Relaxed structures: P4/mmm FePt(001) on I41/a CaWO4(001)

4 cells of FePt(001) on 1 of CaWO4(001), with [010] along [100]; the film is strained by −4.3% and −4.3% in the plane and +4.7% along its normal. The learned potential PET-MAD placed the film on the substrate, for up to three pairs of terminations. DFT then relaxed up to 6 Å on each side of the interface, with the rest of the substrate held and the rest of the film rigid, and the same atoms of each slab alone.

The interface (7 Ca, 16 Fe, 28 O, 16 Pt and 7 W atoms), relaxed in r2SCAN+rVV10:
74
Lattice="5.2217 0 0 0 5.2217 0 0 0 48" pbc="T T F"
O 4.329 1.166 6.967
O 0.888 4.069 6.967
W 5.217 0.004 7.952
Ca 2.607 2.612 7.976
O 1.287 0.911 8.854
O 3.929 4.314 8.851
O 3.968 1.751 9.765
O 1.252 3.473 9.768
Ca 2.609 0.001 10.706
W 5.221 2.611 10.714
O 0.816 1.363 11.693
O 4.404 3.86 11.694
O 3.429 1.351 12.579
O 1.793 3.87 12.579
Ca 0 0 13.557
W 2.611 2.611 13.557
O 1.351 1.793 14.535
O 3.87 3.429 14.535
O 3.87 0.818 15.393
O 1.351 4.404 15.393
W 2.611 0 16.371
Ca 0 2.611 16.371
O 1.793 1.26 17.349
O 3.429 3.962 17.349
O 4.404 1.26 18.208
O 0.818 3.962 18.208
W 0 0 19.186
Ca 2.611 2.611 19.186
O 1.26 0.818 20.164
O 3.962 4.404 20.164
O 3.934 1.77 21.014
O 1.287 3.452 21.013
W 0 2.611 21.934
Ca 2.611 0 22.067
O 0.81 1.36 22.906
O 4.413 3.864 22.906
O 3.424 1.354 24.089
O 1.799 3.87 24.085
Ca 0.001 0.001 24.608
W 2.611 2.613 25.106
O 1.293 1.452 25.839
O 3.926 3.777 25.839
Fe 1.265 0.038 27.429
Fe 3.93 2.55 27.432
Fe 1.286 2.683 27.432
Fe 3.949 5.195 27.427
Pt 0.001 1.312 29.348
Pt 2.618 1.31 29.317
Pt 2.598 3.924 29.317
Pt 5.214 3.921 29.347
Fe 1.308 0.007 31.286
Fe 3.908 0.004 31.286
Fe 1.306 2.609 31.287
Fe 3.909 2.625 31.287
Pt 2.608 1.311 33.23
Pt 5.219 1.311 33.23
Pt 2.608 3.922 33.23
Pt 5.219 3.922 33.23
Fe 1.302 0.006 35.172
Fe 3.913 0.006 35.172
Fe 1.302 2.617 35.172
Fe 3.913 2.617 35.172
Pt 2.608 1.311 37.114
Pt 5.219 1.311 37.114
Pt 2.608 3.922 37.114
Pt 5.219 3.922 37.114
Fe 1.302 0.006 39.055
Fe 3.913 0.006 39.055
Fe 1.302 2.617 39.055
Fe 3.913 2.617 39.055
Pt 2.608 1.311 40.997
Pt 5.219 1.311 40.997
Pt 2.608 3.922 40.997
Pt 5.219 3.922 40.997

The strained slab of P4/mmm FePt(001) alone (16 Fe and 16 Pt atoms), relaxed in r2SCAN+rVV10:
32
Lattice="5.2217 0 0 0 5.2217 0 0 0 26.88" pbc="T T F"
Fe 1.305 0.01 6.646
Fe 3.915 0.01 6.646
Fe 1.305 2.621 6.646
Fe 3.915 2.621 6.647
Pt 2.61 1.315 8.569
Pt 5.221 1.315 8.569
Pt 2.61 3.926 8.569
Pt 5.221 3.926 8.569
Fe 1.305 0.01 10.525
Fe 3.915 0.01 10.525
Fe 1.305 2.621 10.525
Fe 3.915 2.621 10.525
Pt 2.61 1.315 12.469
Pt 5.221 1.315 12.469
Pt 2.61 3.926 12.469
Pt 5.221 3.926 12.469
Fe 1.305 0.01 14.411
Fe 3.915 0.01 14.411
Fe 1.305 2.621 14.411
Fe 3.915 2.621 14.411
Pt 2.61 1.315 16.352
Pt 5.221 1.315 16.352
Pt 2.61 3.926 16.352
Pt 5.221 3.926 16.352
Fe 1.305 0.01 18.294
Fe 3.915 0.01 18.294
Fe 1.305 2.621 18.294
Fe 3.915 2.621 18.294
Pt 2.61 1.315 20.236
Pt 5.221 1.315 20.236
Pt 2.61 3.926 20.236
Pt 5.221 3.926 20.236
